Relaxed surfaces of LuF3 (Pnma)

Miller indices refer to the conventional cell with roughly a = 6.1 Å, b = 6.7 Å, c = 4.5 Å. A slab's termination, or an adsorbate's site, needn't be the most stable one. Unless it was free, the lattice is the bulk crystal's, which may come from another functional.

A (121) slab (60 F and 20 Lu atoms), relaxed in r2SCAN:
80
Lattice="7.5783 0 0 -2.1899 9.9094 0 0 0 29.5627" pbc="T T F"
F 1.49 7.715 7.696
F 5.286 7.73 8.537
F 1.041 0.244 8.645
Lu -0.235 8.297 8.908
Lu 3.148 7.851 9.182
F 3.619 5.826 9.315
F 1.633 9.541 9.323
F 6.416 2.06 9.556
F -1.102 5.258 10.094
F 1.05 6.904 10.063
F 4.053 9.6 10.104
F 2.443 1.674 10.261
F 4.378 3.477 10.355
Lu 0.412 1.12 10.631
Lu 4.55 1.384 10.613
F -0.71 8.974 10.879
Lu 4.552 5.369 11.245
F 3.48 7.379 11.254
Lu 0.394 5.343 11.628
F 0.701 3.128 11.652
F 2.522 4.816 11.867
F -1.27 6.752 12.015
F 1.951 9.599 11.995
F 6.212 1.562 12.07
F 5.942 4.223 12.517
F 3.804 2.277 12.582
F 1.499 0.866 12.669
F 1.161 7.174 12.652
F 4.961 8.962 12.739
Lu -0.567 8.562 13.134
Lu 3.025 8.274 13.327
F 4.147 6.317 13.4
Lu 1.904 2.869 13.655
F 0.674 4.746 13.733
Lu 5.493 2.621 13.985
F 5.564 0.407 14.34
F -0.016 2.161 14.394
F 3.718 3.987 14.386
F 1.194 8.874 14.497
F -0.802 6.951 14.599
F 2.992 1.531 14.964
F -1.194 9.517 15.066
F 6.05 4.495 15.177
F 2.206 6.321 15.169
F 4.204 8.075 15.223
Lu 4.275 5.861 15.578
F 1.516 3.736 15.83
Lu 0.286 5.613 15.908
Lu 6.744 0.208 16.235
F 5.621 2.165 16.163
Lu 0.567 9.83 16.429
F 2.617 9.429 16.824
F 1.029 1.308 16.911
F 0.691 7.616 16.894
F 3.827 4.259 17.046
F 5.964 6.205 16.981
F 3.46 1.73 17.548
F 3.556 6.92 17.492
F 5.628 8.793 17.568
F -0.332 3.666 17.696
Lu 1.796 3.139 17.934
F 1.489 5.354 17.91
F 6.288 1.103 18.309
Lu 5.216 3.113 18.317
F 0.71 9.418 18.684
Lu 1.778 7.362 18.932
Lu 5.218 7.098 18.95
F 5.39 5.005 19.208
F -0.253 6.808 19.302
F 1.14 1.578 19.5
F 3.291 3.224 19.468
F 3.525 8.791 19.459
F 3.352 6.422 20.006
F 6.149 2.656 20.248
F -1.633 8.851 20.24
Lu 6.621 0.631 20.381
Lu 2.425 0.185 20.655
F 1.149 8.238 20.918
F 4.482 0.752 21.026
F 0.7 0.767 21.867

A (231) slab (84 F and 28 Lu atoms), relaxed in r2SCAN:
112
Lattice="10.1485 0 0 -0.3766 10.8876 0 0 0 26.9961" pbc="T T F"
F 2.82 8.93 7.039
F 0.393 4.131 7.481
F 8.096 1.423 7.662
F 6.879 8.566 7.688
F 6.476 3.338 8.059
Lu 8.596 3.537 8.063
F 7.799 5.635 8.108
F 2.557 5.683 8.138
F -0.369 10.663 8.256
Lu 2.415 7.724 8.534
Lu 7.72 10.363 8.542
F 2.167 1.725 8.595
F 0.375 7.212 8.782
F 3.995 3.596 9.01
Lu 1.899 3.841 9.115
F 10.023 2.431 9.271
Lu 6.788 7.095 9.32
F 5.106 1.173 9.432
F 4.486 7.453 9.367
F 8.45 8.551 9.597
F 6.062 9.841 9.819
F 1.162 9.401 9.875
Lu 1.023 0.679 10.02
F 7.971 3.761 10.043
Lu 5.764 3.172 10.073
F 5.669 5.394 10.207
F 0.349 4.845 10.331
F 8.952 0.155 10.429
F 8.391 6.314 10.679
F 2.157 7.2 10.677
Lu -0.021 7.759 10.847
F 1.849 2.587 10.996
F 3.038 4.861 10.974
Lu 5.107 0.016 11.217
F 6.847 1.378 11.2
F 2.877 0.189 11.304
F 6.228 7.558 11.433
F 4.444 2.369 11.63
Lu 4.118 6.764 11.644
F 3.9 8.94 11.605
F 9.273 2.394 11.872
Lu 9.012 4.508 11.912
F 0.508 0.167 12.228
F 6.869 3.804 12.151
F 8.668 8.779 12.159
F 6.356 10.02 12.488
Lu 8.439 0.603 12.603
F -0.09 6.401 12.583
F 1.094 8.651 12.615
Lu 2.991 3.566 12.748
F 4.755 4.983 12.823
F 0.82 4.003 12.982
F 2.564 6.31 13.144
F 7.402 6.026 13.306
F 4.452 0.259 13.36
Lu 7.126 8.167 13.525
Lu 1.942 10.548 13.471
F 4.992 7.569 13.636
F 2.043 1.802 13.69
F 6.881 1.518 13.852
F 8.625 3.825 14.014
F 4.689 2.845 14.173
Lu 6.454 4.261 14.248
F 9.535 1.427 14.413
Lu 1.006 7.225 14.393
F 7.975 10.064 14.381
F 2.713 8.695 14.508
F 2.576 4.024 14.846
F 8.937 7.661 14.768
F 0.4 9.937 14.838
Lu 0.433 3.32 15.084
F 0.172 5.433 15.125
Lu 5.327 1.064 15.352
F 5.001 5.459 15.366
F 5.168 9.775 15.392
F 3.217 0.27 15.563
F 6.568 7.639 15.692
F 2.598 6.45 15.796
Lu 4.338 7.811 15.779
F 6.407 2.967 16.022
F 7.596 5.24 16
Lu 9.466 0.069 16.149
F 7.288 0.628 16.319
F 1.054 1.514 16.317
F 0.493 7.673 16.567
F 9.096 2.983 16.665
F 3.776 2.433 16.789
Lu 3.681 4.656 16.923
F 1.474 4.067 16.953
Lu 8.422 7.149 16.976
F 7.906 9.315 17.121
F 3.006 8.874 17.177
F 0.618 10.164 17.399
F 4.959 0.375 17.629
F 4.339 6.654 17.564
Lu 2.657 0.733 17.676
F 9.571 5.397 17.725
Lu 7.546 3.986 17.881
F 5.45 4.232 17.986
F 9.07 0.616 18.214
F 7.278 6.103 18.401
Lu 7.03 0.104 18.462
Lu 1.348 8.352 18.454
F 9.437 8.053 18.74
F 6.888 2.145 18.858
F 1.646 2.193 18.888
Lu 0.849 4.291 18.933
F 2.969 4.49 18.938
F 1.349 6.405 19.334
F 2.189 10.149 19.309
F 9.052 3.697 19.515
F 6.248 9.785 19.957

A (021) slab (48 F and 16 Lu atoms), relaxed in r2SCAN:
64
Lattice="6.0838 0 0 0 11.2797 0 0 0 27.3198" pbc="T T F"
F 1.783 2.037 6.889
F 4.038 11.155 7.743
F 0.746 10.797 8.083
F 1.506 5.857 8.335
Lu 2.312 0.944 8.393
F 5.094 3.826 9.041
F 2.184 3.112 9.435
Lu 5.247 10.837 9.492
F 4.133 1.456 9.691
Lu 0.749 4.786 9.77
F 3.156 10.162 9.897
F 0.924 0.809 10.203
F 4.001 7.674 10.376
F 0.286 9.255 10.446
Lu 3.922 3.365 10.819
F 0.969 6.842 10.829
F 4.995 5.342 10.992
Lu 2.28 8.645 11.17
F 5.979 2.883 11.328
F 2.162 4.585 11.493
F 5.109 0.119 11.709
F 2.848 1.836 11.972
Lu 5.258 7.246 12.125
F 2.05 10.646 12.264
Lu 0.815 1.246 12.443
F 4.094 9.158 12.395
F 3.176 6.735 12.635
F 0.952 8.371 12.919
F 4.041 3.989 13.038
F 0.193 5.653 13.267
F 1.024 3.203 13.624
Lu 3.852 11.064 13.568
F 5.06 1.675 13.696
Lu 2.232 5.093 13.752
F 5.891 10.504 14.053
F 2.043 0.888 14.282
F 5.131 7.786 14.4
F 2.908 9.422 14.685
Lu 5.269 3.632 14.877
F 1.989 6.999 14.924
F 4.034 5.511 15.056
Lu 0.825 8.912 15.195
F 3.236 3.042 15.347
F 0.975 4.758 15.61
F 3.922 0.293 15.827
F 0.105 1.995 15.992
Lu 3.804 7.512 16.15
F 1.089 10.815 16.327
Lu 2.162 1.512 16.501
F 5.114 9.315 16.49
F 5.798 6.902 16.873
F 2.083 8.483 16.944
F 5.16 4.069 17.117
F 2.928 5.995 17.422
Lu 5.335 0.092 17.55
F 1.951 3.422 17.629
Lu 0.836 5.32 17.828
F 3.9 1.766 17.884
F 0.99 1.052 18.278
Lu 3.772 3.934 18.926
F 4.578 10.3 18.984
F 5.338 5.36 19.236
F 2.045 5.002 19.576
F 4.301 2.84 20.431

A (221) slab (72 F and 24 Lu atoms), relaxed in r2SCAN:
96
Lattice="9.0871 0 0 4.0731 10.104 0 0 0 26.6666" pbc="T T F"
F 11.912 7.318 7.253
F 5.494 8.072 7.575
F 8.701 6.006 7.898
F 6.311 2.648 7.995
F 9.791 3.522 8.042
F 3.596 4.443 7.99
F 6.161 5.371 7.962
F 3.927 1.013 8.175
Lu 10.072 7.565 8.252
F 10.244 9.694 8.333
Lu 6.277 9.899 8.298
F 0.141 0.1 8.587
Lu 4.385 6.413 8.571
Lu 7.773 4.095 8.656
F 7.877 8.435 8.756
F 11.037 5.914 9.157
Lu 5.721 1.312 9.596
F 1.743 1.68 9.598
Lu 2.304 3.818 9.578
F 7.873 2.038 9.736
F 3.406 7.851 10.021
F 5.977 6.82 10.207
F 9.758 7.817 10.311
F 5.916 9.311 10.265
F 4.058 2.59 10.393
F 6.465 4.076 10.358
F 9.246 4.225 10.385
F 4.024 5.171 10.401
Lu 9.208 0.649 10.744
F 11.187 9.999 10.829
F 4.293 0.109 10.871
Lu 7.678 8.146 11.009
F 7.857 6.046 11.635
F 2.052 3.349 11.82
Lu 5.682 5.373 11.882
F 10.645 5.986 11.858
Lu 11.367 7.996 11.913
F 5.859 1.874 12.085
F 1.897 0.785 12.201
F 8.653 2.085 12.279
F 3.975 9.361 12.433
Lu 3.758 2.009 12.644
Lu 9.348 4.498 12.607
F 3.95 6.669 12.58
F 6.325 8.113 12.614
F 9.21 8.264 12.615
F 4.323 4.07 12.939
F 7.156 4.013 12.975
F 3.813 0.027 13.692
F 10.719 10.073 13.728
Lu 7.21 2.031 14.022
F 5.831 5.879 14.052
F 8.717 6.031 14.053
F 11.092 7.474 14.086
Lu 5.694 9.645 14.06
F 1.98 4.782 14.233
F 2.316 1.954 14.387
F 9.072 3.254 14.466
F 5.11 2.165 14.582
F 8.917 0.691 14.846
Lu 3.675 6.148 14.754
F 4.397 8.158 14.808
Lu 9.36 8.77 14.784
F 7.185 8.097 15.032
Lu 7.364 5.997 15.658
F 6.675 3.931 15.795
F 3.855 4.145 15.837
Lu 1.761 3.39 15.923
F 6.91 1.449 16.274
F 11.018 8.972 16.265
F 5.796 9.919 16.282
F 8.577 10.067 16.309
F 9.126 4.833 16.402
F 5.284 6.327 16.355
F 9.065 7.323 16.459
F 2.549 6.292 16.646
F 3.096 2.001 16.931
Lu 8.665 0.221 17.089
F 9.226 2.359 17.069
Lu 5.248 2.727 17.07
F 4.005 8.23 17.51
F 7.165 5.708 17.911
Lu 7.269 10.048 18.01
F 1.741 3.939 18.08
Lu 10.657 7.73 18.096
F 4.798 4.449 18.334
Lu 8.765 4.244 18.368
Lu 4.97 6.578 18.414
F 7.042 3.027 18.492
F 1.178 0.518 18.625
F 4.657 1.391 18.672
F 8.881 8.773 18.705
F 11.446 9.7 18.677
F 6.34 8.137 18.768
F 9.547 6.072 19.092
F 3.13 6.825 19.414

A (210) slab (96 F and 32 Lu atoms), relaxed in r2SCAN:
128
Lattice="9.0371 0 0 0 14.8075 0 0 0 25.7327" pbc="T T F"
F 3.078 3.178 7.382
F 8.218 10.581 7.382
F 0.214 5.201 7.547
F 2.046 12.605 7.546
F 5.024 5.645 7.665
F 6.273 13.048 7.665
F 3.57 0.263 7.809
F 7.726 7.666 7.81
F 7.509 2.036 7.877
F 3.789 9.44 7.877
F 2.504 7.061 7.955
F 8.793 14.465 7.955
Lu 6.799 0.074 8.687
Lu 4.407 3.818 8.684
Lu 0.409 7.108 8.664
Lu 4.498 7.478 8.687
Lu 6.89 11.222 8.685
Lu 1.851 14.512 8.664
Lu 8.745 3.576 8.785
Lu 2.552 10.98 8.784
F 0.761 1.697 9.266
F 5.267 1.764 9.262
F 1.499 9.1 9.265
F 6.03 9.168 9.262
F 6.527 4.084 9.395
F 4.77 11.487 9.395
F 1.633 4.159 9.648
F 0.627 11.563 9.647
F 3.827 5.6 9.841
F 7.47 13.004 9.841
F 8.426 5.579 9.886
F 2.871 12.983 9.885
F 6.081 6.801 10.293
F 5.216 14.205 10.293
F 7.458 0.876 10.547
F 1.62 6.736 10.493
F 3.838 8.28 10.547
F 0.639 14.14 10.493
F 2.697 0.836 10.598
F 8.6 8.24 10.598
F 3.879 3.275 10.756
F 7.418 10.678 10.756
F 8.465 3.257 10.913
F 2.832 10.661 10.913
Lu 4.691 1.248 11.389
Lu 7 4.946 11.43
Lu 6.606 8.652 11.389
Lu 4.296 12.35 11.43
Lu 0.379 1.247 11.516
Lu 2.458 4.925 11.497
Lu 1.88 8.651 11.516
Lu 8.839 12.329 11.497
F 6.147 2.928 12.019
F 5.15 10.331 12.018
F 1.707 2.918 12.188
F 0.553 10.322 12.188
F 5.02 5.33 12.27
F 6.276 12.733 12.271
F 0.524 5.35 12.422
F 1.736 12.754 12.421
F 7.384 6.813 12.531
F 3.913 14.217 12.531
F 2.866 6.833 12.615
F 8.431 14.236 12.615
F 6.138 0.611 13.071
F 5.159 8.014 13.071
F 1.693 0.621 13.226
F 0.567 8.025 13.226
F 4.069 2.096 13.302
F 8.546 2.076 13.313
F 2.751 9.48 13.312
F 7.227 9.5 13.302
F 7.432 4.497 13.579
F 3.865 11.901 13.579
F 2.958 4.515 13.662
F 8.339 11.919 13.661
Lu 6.633 2.472 14.182
Lu 4.34 6.198 14.161
Lu 4.664 9.876 14.181
Lu 6.957 13.601 14.161
Lu 2.214 2.474 14.34
Lu 8.753 6.198 14.284
Lu 0.045 9.878 14.34
Lu 2.543 13.601 14.284
F 0.713 4.114 14.829
F 5.223 4.151 14.753
F 1.547 11.518 14.828
F 6.074 11.555 14.753
F 7.488 0.65 15.245
F 1.646 6.599 15.222
F 6.249 6.564 15.159
F 3.809 8.054 15.245
F 0.614 14.002 15.222
F 5.048 13.967 15.159
F 3.023 0.663 15.376
F 8.274 8.067 15.376
F 0.706 1.833 15.834
F 5.207 1.878 15.763
F 1.554 9.237 15.834
F 6.09 9.282 15.763
F 7.261 3.299 16.246
F 4.036 10.703 16.246
F 3.872 5.68 16.275
F 7.425 13.083 16.275
F 2.764 3.337 16.358
F 8.38 5.586 16.351
F 8.532 10.741 16.358
F 2.916 12.989 16.351
Lu 0.493 3.85 16.941
Lu 5.051 3.865 16.887
Lu 1.766 11.254 16.941
Lu 6.246 11.269 16.887
Lu 8.802 0.116 17.009
Lu 2.494 7.52 17.009
Lu 4.592 0.166 17.132
Lu 6.704 7.569 17.132
F 6.801 0.31 17.754
F 1.644 5.548 17.757
F 6.099 5.474 17.795
F 4.496 7.714 17.754
F 5.197 12.878 17.795
F 0.616 12.952 17.757
F 2.796 0.241 18.059
F 0.022 2.107 18.124
F 8.501 7.645 18.059
F 2.237 9.51 18.124
F 4.76 2.24 18.162
F 6.537 9.644 18.162

A (311) slab (84 F and 28 Lu atoms), relaxed in r2SCAN:
112
Lattice="8.1228 0 0 0.582 12.8026 0 0 0 27.4278" pbc="T T F"
F 6.992 5.429 7.298
F 2.854 11.784 7.358
F 5.892 10.889 7.802
F 0.74 8.875 7.884
F 2.732 1.694 7.979
Lu 4.651 12.66 8.236
F 1.211 4.655 8.332
F 2.478 6.922 8.305
F 5.65 1.495 8.408
F 4.157 3.885 8.377
Lu 0.377 6.692 8.393
Lu 6.195 3.784 8.54
Lu 1.708 10.677 8.842
F 4.738 8.234 8.923
F 7.911 2.551 9.038
F 8.639 12.491 8.959
F 3.919 10.787 9.325
Lu 2.049 3.096 9.524
F 7.158 5.305 9.735
F 7.117 7.867 9.822
Lu 5.873 9.852 9.812
F 6.127 12.13 9.912
F 3.305 0.522 10.002
F 8.047 10.257 10.048
F 2.155 9.034 10.245
Lu 3.355 7.221 10.273
F 3.157 4.92 10.425
F 1.122 6.58 10.4
Lu 6.976 0.933 10.463
F 5.712 3.151 10.541
F 1.044 1.339 10.818
F 2.063 11.557 10.861
F 5.202 6.141 11.082
F 0.813 3.881 11.274
F 3.222 2.598 11.384
F 4.634 8.761 11.351
Lu 7.385 6.486 11.605
Lu 2.743 0.41 12.011
F 5.041 0.861 11.995
F 6.681 9.926 12.037
F 7.902 12.292 12.019
Lu 4.434 4.299 12.126
F 4.389 11.34 12.063
Lu 0.795 10.385 12.166
F 0.523 8.18 12.332
F 2.969 6.726 12.363
F 7.192 1.998 12.494
F 6.641 4.602 12.534
F 2.66 9.398 12.974
F 6.292 7.437 13.174
F 0.565 5.839 13.26
Lu 0.363 3.589 13.385
F 2.575 4.138 13.354
Lu 4.878 9.756 13.371
F 2.055 11.948 13.373
F 1.499 1.686 13.582
F 4.692 2.856 13.846
Lu 5.828 0.953 14.043
F 3.616 0.404 14.073
F 4.719 5.396 14.055
Lu 1.895 7.589 14.057
F 6.208 11.506 14.168
F 0.482 9.908 14.254
F 4.113 7.947 14.454
F 7.122 2.544 14.933
F 8.255 12.743 14.894
F 6.25 9.165 15.096
F 3.805 10.618 15.065
Lu 1.757 0.244 15.302
Lu 5.978 6.96 15.262
F 1.15 3.681 15.433
Lu 3.448 4.132 15.416
F 6.994 5.053 15.409
F 2.384 6.005 15.365
F 8.215 7.418 15.391
Lu 7.511 10.859 15.823
F 2.97 1.945 16.044
F 2.139 8.584 16.077
F 5.378 0.661 16.154
F 1.571 11.204 16.346
F 5.147 3.204 16.61
F 4.711 5.788 16.567
F 0.479 1.391 16.886
Lu 7.338 3.609 16.965
F 5.651 10.764 17.027
F 3.617 12.425 17.002
F 4.618 8.311 17.183
Lu 3.418 10.124 17.155
F 2.887 4.02 17.426
F 6.849 7.087 17.38
F 0.647 5.215 17.516
Lu 0.9 7.492 17.616
F 7.779 9.478 17.606
F 7.738 12.04 17.693
Lu 4.142 1.446 17.904
F 2.854 6.557 18.103
F 6.403 1.991 18.389
F 6.257 4.854 18.469
F 2.035 9.111 18.505
Lu 5.065 6.668 18.586
Lu 8.119 0.758 18.888
F 0.542 3.048 19.02
Lu 6.396 10.653 19.034
F 2.035 0.658 19.05
F 4.296 10.423 19.123
F 5.562 12.689 19.095
Lu 2.122 4.685 19.192
F 3.46 2.849 19.449
F 6.033 8.47 19.544
F 0.881 6.456 19.626
F 3.919 5.56 20.069
F 7.904 11.916 20.13

A (231) slab (84 F and 28 Lu atoms), relaxed in r2SCAN:
112
Lattice="10.1485 0 0 -0.3766 10.8876 0 0 0 28.0188" pbc="T T F"
F 0.954 1.338 7.291
F 6.159 4.869 7.885
F 8.57 7.823 8.102
F 5.334 1.2 8.207
Lu 6.768 6.83 8.43
F 4.723 7.149 8.358
F 8.308 3.4 8.679
F 0.664 9.581 8.852
Lu 6.274 3.015 8.95
F 0.162 5.59 9.081
Lu 0.852 0.829 9.185
F 8.981 0.079 9.362
F 2.126 7.345 9.449
F 3.421 4.926 9.716
Lu 0.064 7.72 9.679
F 7.934 5.863 9.781
F 1.928 2.619 9.869
Lu 5 0.174 10.135
F 6.907 1.305 10.096
F 2.811 0.208 10.242
F 4.018 9.072 10.204
F 4.597 2.442 10.298
F 6.14 7.471 10.346
Lu 9.287 4.367 10.498
Lu 3.912 6.902 10.472
F 9.547 2.212 10.575
F 6.981 3.763 10.839
F 8.566 8.605 10.886
F 6.311 9.989 11.165
F 0.459 0.016 11.335
Lu 8.466 0.482 11.432
Lu 3.063 3.642 11.431
F -0.158 6.366 11.472
F 1.122 8.597 11.534
F 4.867 5.049 11.626
F 0.906 4.033 11.763
F 2.486 6.185 11.956
F 4.417 0.334 12.182
F 7.28 6.07 12.3
Lu 7.043 8.165 12.376
Lu 1.898 10.552 12.449
F 2.033 1.85 12.528
F 4.878 7.634 12.515
F 6.906 1.471 12.679
F 8.692 3.813 12.664
F 4.712 2.84 12.886
Lu 6.483 4.247 12.984
F 9.527 1.378 13.232
F 7.967 10.026 13.174
Lu 1.007 7.183 13.27
F 2.719 8.696 13.402
F 8.98 7.62 13.548
F 2.562 4.052 13.642
Lu 0.452 3.237 13.838
F 0.396 9.866 13.802
F 5.276 9.809 13.939
F 0.145 5.38 14.08
Lu 5.346 1.065 14.18
F 5.025 5.324 14.217
F 3.236 0.25 14.377
F 6.59 7.57 14.471
F 2.702 6.494 14.617
Lu 4.414 8.007 14.749
F 6.42 2.924 14.786
F 7.603 5.164 14.845
Lu 9.464 0.056 15.035
F 1.086 1.462 15.133
F 9.04 2.831 15.34
F 7.254 0.489 15.355
F 3.764 2.452 15.491
F 0.543 7.556 15.503
Lu 3.523 4.638 15.569
Lu 8.527 7.025 15.643
F 8.29 9.12 15.719
F 1.381 3.968 15.837
F 2.935 9.005 16.063
F 4.892 0.269 16.255
F 0.554 10.14 16.393
F 4.299 6.593 16.484
F 5.579 8.824 16.547
Lu 2.735 0.66 16.588
Lu 7.48 3.82 16.587
F 5.339 4.286 16.684
F 9.259 5.201 16.854
F 7.004 6.584 17.132
F 8.965 0.539 17.18
F 6.4 2.09 17.443
Lu 1.509 8.288 17.546
Lu 6.283 10.822 17.521
F 1.201 1.86 17.721
F 9.43 7.719 17.672
F 2.986 4.094 17.777
F 1.404 6.118 17.815
F 9.039 2.998 17.923
Lu 0.798 4.128 17.884
F 3.87 1.683 18.149
F 7.636 9.327 18.238
Lu 5.357 7.469 18.34
F 2.001 10.264 18.303
F 3.295 7.844 18.57
F 6.965 4.223 18.657
Lu 4.946 3.473 18.833
F 5.259 9.6 18.937
Lu 9.673 1.287 19.069
F 4.758 5.609 19.167
F 7.638 0.902 19.34
Lu 8.802 8.36 19.589
F 0.698 8.04 19.661
F 0.463 3.102 19.811
F 7 7.367 19.917
F 9.411 10.321 20.134
F 4.844 2.964 20.728
